Relaxed structures: P63/mmc Mg(0001) on Pnma PtSi(101)

14 cells of Mg(0001) on 4 of PtSi(101), with [5-4-10] along [10-1]; the film is strained by +0.2% and −1.8% in the plane and +0.5% along its normal. The learned potential PET-MAD placed the film on the substrate, for up to three pairs of terminations. DFT then relaxed up to 6 Å on each side of the interface, with the rest of the substrate held and the rest of the film rigid, and the same atoms of each slab alone.

The interface (Mg70Pt48Si48), relaxed in r2SCAN+rVV10:
166
Lattice="0 8.1648 0 -14.4246 0 0 0 0 38.4" pbc="T T F"
Si -13.524 5.942 7.682
Si -9.918 5.942 7.682
Si -6.311 5.942 7.682
Si -2.705 5.942 7.682
Pt -13.525 0.203 7.814
Pt -9.918 0.203 7.814
Pt -6.312 0.203 7.814
Pt -2.706 0.203 7.814
Pt -11.726 4.354 7.777
Pt -8.12 4.354 7.777
Pt -4.514 4.354 7.777
Pt -0.908 4.354 7.777
Si -13.526 2.577 8.343
Si -9.919 2.577 8.343
Si -6.313 2.577 8.343
Si -2.707 2.577 8.343
Si -11.72 0.484 9.248
Si -8.114 0.484 9.248
Si -4.507 0.484 9.248
Si -0.901 0.484 9.248
Si -11.712 5.231 9.922
Si -8.106 5.231 9.922
Si -4.5 5.231 9.922
Si -0.893 5.231 9.922
Pt -11.727 2.79 10.177
Pt -8.121 2.79 10.177
Pt -4.515 2.79 10.177
Pt -0.909 2.79 10.177
Pt -13.514 6.804 10.205
Pt -9.908 6.804 10.205
Pt -6.302 6.804 10.205
Pt -2.696 6.804 10.205
Pt -11.715 0.395 11.699
Pt -8.108 0.395 11.699
Pt -4.502 0.395 11.699
Pt -0.896 0.395 11.699
Pt -13.529 4.449 11.76
Pt -9.922 4.449 11.76
Pt -6.316 4.449 11.76
Pt -2.71 4.449 11.76
Si -13.52 2.035 11.877
Si -9.914 2.035 11.877
Si -6.308 2.035 11.877
Si -2.702 2.035 11.877
Si -13.523 6.823 12.579
Si -9.917 6.823 12.579
Si -6.311 6.823 12.579
Si -2.705 6.823 12.579
Si -11.72 4.743 13.351
Si -8.114 4.743 13.351
Si -4.508 4.743 13.351
Si -0.901 4.743 13.351
Si -11.709 1.381 14.019
Si -8.102 1.377 14.041
Si -4.513 1.376 14.042
Si -0.904 1.379 14.02
Pt -13.517 3.015 14.219
Pt -9.902 3.019 14.234
Pt -2.708 3.017 14.234
Pt -11.72 7.14 14.185
Pt -8.112 7.138 14.195
Pt -4.514 7.138 14.197
Pt -0.903 7.138 14.187
Pt -6.305 3.019 14.252
Pt -11.716 4.736 15.732
Pt -0.892 4.735 15.73
Pt -13.521 0.638 15.76
Pt -9.93 0.64 15.772
Pt -2.695 0.63 15.776
Pt -6.318 0.665 15.809
Pt -8.113 4.736 15.759
Pt -4.504 4.739 15.757
Si -13.518 6.391 15.948
Si -9.923 6.395 15.968
Si -6.309 6.4 15.972
Si -2.693 6.387 15.974
Si -13.517 2.997 16.629
Si -9.934 3.001 16.662
Si -6.315 3.049 16.709
Si -2.679 3.005 16.658
Si -11.746 0.935 17.539
Si -4.429 0.894 17.539
Si -0.869 0.925 17.522
Si -8.202 0.909 17.561
Si -11.757 5.747 18.002
Si -0.84 5.744 18.006
Si -8.177 5.785 18.015
Si -4.438 5.776 18.03
Pt -11.755 3.323 18.225
Pt -0.857 3.327 18.218
Pt -8.188 3.343 18.293
Pt -4.434 3.352 18.276
Pt -13.516 7.408 18.252
Pt -9.995 7.405 18.283
Pt -6.302 7.36 18.26
Pt -2.622 7.384 18.293
Mg -6.289 1.651 19.336
Mg -13.572 1.766 19.728
Mg -2.501 1.756 19.658
Mg -10.227 1.777 19.794
Mg -6.345 5.183 19.934
Mg -13.447 4.713 20.009
Mg -10.047 4.882 20
Mg -2.482 4.887 20.022
Mg -8.216 7.655 20.287
Mg -4.403 7.661 20.323
Mg -11.83 7.422 20.359
Mg -0.791 7.451 20.359
Mg -7.949 3.059 20.969
Mg -4.647 3.148 20.957
Mg -1.214 1.9 22.586
Mg -12.574 2.52 22.648
Mg -0.224 4.882 22.816
Mg -11.58 5.475 22.807
Mg -8.44 5.905 22.798
Mg -10.416 0.204 22.858
Mg -7.337 0.762 22.875
Mg -5.37 6.481 22.912
Mg -2.285 7.133 22.933
Mg -4.271 1.2 22.987
Mg -13.566 7.807 22.951
Mg -9.665 3.108 23.102
Mg -3.181 4.243 23.086
Mg -6.344 3.68 23.188
Mg -5.7 0.173 25.515
Mg -2.609 0.756 25.515
Mg -13.942 1.339 25.515
Mg -10.851 1.922 25.515
Mg -7.76 2.505 25.515
Mg -4.669 3.089 25.515
Mg -1.578 3.672 25.515
Mg -12.912 4.255 25.515
Mg -9.821 4.838 25.515
Mg -6.73 5.421 25.515
Mg -3.639 6.005 25.515
Mg -0.548 6.588 25.515
Mg -11.882 7.171 25.515
Mg -8.791 7.754 25.515
Mg -10.494 0.147 28.121
Mg -7.403 0.731 28.121
Mg -4.312 1.314 28.121
Mg -1.221 1.897 28.121
Mg -12.555 2.48 28.121
Mg -9.464 3.063 28.121
Mg -6.373 3.647 28.121
Mg -3.282 4.23 28.121
Mg -0.191 4.813 28.121
Mg -11.524 5.396 28.121
Mg -8.433 5.979 28.121
Mg -5.342 6.562 28.121
Mg -2.251 7.146 28.121
Mg -13.585 7.729 28.121
Mg -5.7 0.172 30.747
Mg -2.609 0.756 30.747
Mg -13.943 1.339 30.747
Mg -10.852 1.922 30.747
Mg -7.761 2.505 30.747
Mg -4.67 3.088 30.747
Mg -1.579 3.672 30.747
Mg -12.912 4.255 30.747
Mg -9.822 4.838 30.747
Mg -6.731 5.421 30.747
Mg -3.64 6.004 30.747
Mg -0.549 6.588 30.747
Mg -11.882 7.171 30.747
Mg -8.791 7.754 30.747

The strained slab of P63/mmc Mg(0001) alone (Mg70), relaxed in r2SCAN+rVV10:
70
Lattice="0 8.1648 0 -14.4246 0 0 0 0 24" pbc="T T F"
Mg -5.694 0.171 6.722
Mg -2.602 0.755 6.722
Mg -13.936 1.338 6.722
Mg -10.845 1.921 6.722
Mg -7.754 2.504 6.722
Mg -4.663 3.087 6.721
Mg -1.572 3.671 6.722
Mg -12.906 4.254 6.722
Mg -9.815 4.837 6.722
Mg -6.724 5.42 6.722
Mg -3.633 6.004 6.722
Mg -0.542 6.587 6.722
Mg -11.875 7.17 6.722
Mg -8.785 7.753 6.722
Mg -10.499 0.145 9.396
Mg -7.408 0.728 9.396
Mg -4.317 1.311 9.395
Mg -1.226 1.894 9.396
Mg -12.559 2.478 9.396
Mg -9.468 3.061 9.396
Mg -6.377 3.644 9.396
Mg -3.286 4.227 9.395
Mg -0.195 4.81 9.396
Mg -11.529 5.394 9.396
Mg -8.438 5.977 9.396
Mg -5.347 6.56 9.396
Mg -2.256 7.143 9.396
Mg -13.589 7.726 9.396
Mg -5.7 0.169 11.998
Mg -2.609 0.752 11.998
Mg -13.943 1.335 11.998
Mg -10.852 1.919 11.998
Mg -7.761 2.502 11.998
Mg -4.67 3.085 11.998
Mg -1.579 3.668 11.998
Mg -12.912 4.251 11.998
Mg -9.821 4.835 11.998
Mg -6.731 5.418 11.998
Mg -3.639 6.001 11.998
Mg -0.548 6.584 11.998
Mg -11.882 7.167 11.998
Mg -8.791 7.75 11.998
Mg -10.494 0.144 14.604
Mg -7.403 0.727 14.604
Mg -4.312 1.31 14.604
Mg -1.222 1.893 14.604
Mg -12.555 2.477 14.604
Mg -9.464 3.06 14.604
Mg -6.373 3.643 14.604
Mg -3.282 4.226 14.604
Mg -0.191 4.809 14.604
Mg -11.525 5.393 14.604
Mg -8.434 5.976 14.604
Mg -5.343 6.559 14.604
Mg -2.252 7.142 14.604
Mg -13.585 7.725 14.604
Mg -5.701 0.169 17.231
Mg -2.61 0.752 17.231
Mg -13.943 1.335 17.231
Mg -10.852 1.918 17.231
Mg -7.761 2.502 17.231
Mg -4.67 3.085 17.231
Mg -1.579 3.668 17.231
Mg -12.913 4.251 17.231
Mg -9.822 4.834 17.231
Mg -6.731 5.418 17.231
Mg -3.64 6.001 17.231
Mg -0.549 6.584 17.231
Mg -11.883 7.167 17.231
Mg -8.792 7.75 17.231
